Relaxed structures: CaZn7O8

The amount of Hg in CaZn7O8 was varied, by putting it in place of one Zn atom (site 3 of 3) in cells of 32 and 16 atoms. In each cell the atoms and the lattice relaxed.

CaZn7O8 (P3m1), relaxed in WC (SIESTA):
{"group": "P3m1", "cell": {"a": 6.617, "c": 5.249}, "sites": [["Ca", "1a", 0, 0, 0.9969], ["O", "1a", 0, 0, 0.4251], ["O", "1b", "1/3", "2/3", 0.8771], ["O", "3d", 0.0028, 0.5014, 0.3742], ["O", "3d", 0.3587, 0.1794, 0.8714], ["Zn", "1b", "1/3", "2/3", 0.4944], ["Zn", "3d", 0.3427, 0.1714, 0.4977], ["Zn", "3d", 0.5001, 0.0003, 0.994]]}

Hg substituting for Zn (site 3 of 3) in CaZn7O8 (P3m1), 7.14% Hg, relaxed in r2SCAN (VASP):
32
Lattice="6.674 0.0213 0.0017 -3.3186 5.7905 -0.0017 0.0027 -0.0016 10.5701" pbc="T T T"
O -1.641 3.094 1.86
O -0.145 5.686 1.86
O 1.665 2.913 1.982
O -3.177 5.709 2.244
Zn 1.731 1.012 2.627
Zn 3.344 3.807 2.627
Zn 0.014 3.866 2.608
Hg 4.907 1.041 2.664
O 1.862 1.053 4.591
O 3.375 3.673 4.591
O 0.019 3.864 4.635
O 4.922 1.033 4.924
Zn 1.699 2.894 5.242
Zn -1.635 2.91 5.314
Ca -3.223 5.735 5.275
Zn 0.018 5.773 5.314
O 1.662 2.915 7.242
O -1.656 2.929 7.308
O -0.009 5.781 7.308
O 0.003 -0.001 7.551
Zn 1.696 1.019 7.923
Zn 4.957 1.012 7.885
Zn 3.321 3.834 7.923
Zn 0.016 3.865 7.892
O 1.787 1.076 9.875
O 4.864 1.066 9.868
O 3.317 3.726 9.875
O 0.019 3.863 9.89
Zn 3.323 0.009 10.452
Zn -1.665 2.908 10.451
Zn 1.671 2.91 10.535
Ca -3.315 5.788 10.544

Hg substituting for Zn (site 3 of 3) in CaZn7O8 (P3m1), 7.14% Hg, relaxed in PBEsol (VASP):
32
Lattice="6.6551 0.0177 0.0025 -3.3122 5.7724 -0.0025 0.0039 -0.0023 10.5772" pbc="T T T"
O -1.637 3.082 1.858
O -0.145 5.667 1.858
O 1.659 2.902 1.985
O -3.169 5.69 2.228
Zn 1.728 1.008 2.636
Zn 3.334 3.79 2.636
Zn 0.013 3.853 2.619
Hg 4.9 1.031 2.663
O 1.845 1.043 4.597
O 3.362 3.671 4.597
O 0.018 3.85 4.64
O 4.907 1.027 4.913
Zn 1.694 2.882 5.247
Zn -1.635 2.903 5.319
Ca -3.226 5.722 5.285
Zn 0.011 5.755 5.319
O 1.659 2.902 7.245
O -1.65 2.917 7.311
O -0.008 5.76 7.311
O -3.308 5.77 7.539
Zn 1.692 1.011 7.929
Zn 4.948 1.003 7.893
Zn 0.019 3.849 7.901
Zn 3.313 3.819 7.929
O 1.774 1.066 9.881
O 4.856 1.056 9.873
O 3.307 3.721 9.881
O 0.022 3.848 9.896
Zn 3.312 0.006 10.458
Zn -1.661 2.901 10.455
Zn 1.669 2.896 10.548
Ca 6.656 0.017 10.564

Hg substituting for Zn (site 3 of 3) in CaZn7O8 (P3m1), 7.14% Hg, relaxed in WC (SIESTA):
32
Lattice="6.6713 0.0213 0.0057 -3.3172 5.7881 -0.0057 0.0091 -0.0053 10.5269" pbc="T T T"
O -1.639 3.088 1.853
O -0.14 5.685 1.853
O 1.668 2.91 1.981
O -3.196 5.718 2.228
Zn 1.726 1.01 2.615
Zn 3.342 3.809 2.615
Zn 0.018 3.863 2.6
Hg 4.891 1.049 2.658
O 1.854 1.039 4.581
O 3.381 3.684 4.581
O 0.03 3.856 4.621
O 4.923 1.031 4.901
Zn 1.712 2.884 5.223
Ca -3.231 5.738 5.227
Zn -1.629 2.908 5.294
Zn 0.021 5.766 5.294
O 1.673 2.907 7.218
O -1.643 2.924 7.284
O 0 5.77 7.284
O -3.306 5.781 7.479
Zn 4.967 1.005 7.843
Zn 1.7 1.01 7.883
Zn 3.329 3.832 7.883
Zn 0.03 3.856 7.863
O 1.773 1.061 9.843
O 4.879 1.056 9.829
O 3.322 3.744 9.843
O 0.031 3.855 9.857
Zn 3.325 0.007 10.403
Zn 5.011 2.926 10.403
Ca 6.672 0.021 10.521
Zn 1.685 2.9 10.497

Hg substituting for Zn (site 3 of 3) in CaZn7O8 (P3m1), 14.3% Hg, relaxed in r2SCAN (VASP):
16
Lattice="0.0013 -0.0008 5.2961 6.737 0.0403 0.0017 -3.3336 5.8546 -0.0017" pbc="T T T"
O -1.659 3.156 1.919
O -0.16 5.754 1.919
O 1.685 2.957 1.975
O -3.188 5.77 2.253
Zn 1.723 1.049 2.634
Hg 4.959 1.067 2.603
Zn 0.026 3.915 2.615
Zn 3.356 3.879 2.634
O 1.854 1.093 4.595
O 3.384 3.743 4.595
O 0.039 3.908 4.626
O 4.952 1.071 4.911
Zn -1.65 2.956 5.24
Zn 0.019 5.846 5.24
Zn 1.72 2.937 5.253
Ca -3.245 5.803 5.266

Hg substituting for Zn (site 3 of 3) in CaZn7O8 (P3m1), 14.3% Hg, relaxed in PBEsol (VASP):
16
Lattice="0.0016 -0.0009 5.2994 6.7196 0.0306 0.0021 -3.3333 5.8346 -0.0021" pbc="T T T"
O -1.656 3.14 1.918
O -0.161 5.73 1.918
O 1.68 2.94 1.977
O -3.185 5.749 2.237
Zn 1.724 1.038 2.643
Hg 4.957 1.048 2.606
Zn 0.028 3.894 2.621
Zn 3.349 3.853 2.643
O 1.834 1.081 4.602
O 3.367 3.737 4.602
O 0.033 3.891 4.629
O 4.936 1.06 4.898
Zn -1.656 2.95 5.241
Zn 0.004 5.824 5.241
Zn 1.709 2.924 5.261
Ca -3.258 5.791 5.279

Hg substituting for Zn (site 3 of 3) in CaZn7O8 (P3m1), 14.3% Hg, relaxed in WC (SIESTA):
16
Lattice="0.0021 -0.0012 5.2703 6.738 0.0288 0.0026 -3.3441 5.8497 -0.0026" pbc="T T T"
O -1.659 3.145 1.917
O -0.159 5.743 1.917
O 1.686 2.945 1.973
O -3.207 5.771 2.219
Zn 1.725 1.037 2.62
Hg 4.964 1.053 2.586
Zn 0.033 3.9 2.607
Zn 3.358 3.866 2.62
O 1.833 1.076 4.584
O 3.379 3.753 4.584
O 0.04 3.896 4.611
O 4.95 1.061 4.872
Zn 1.72 2.926 5.231
Zn -1.658 2.958 5.21
Ca -3.277 5.811 5.234
Zn 0.004 5.835 5.21
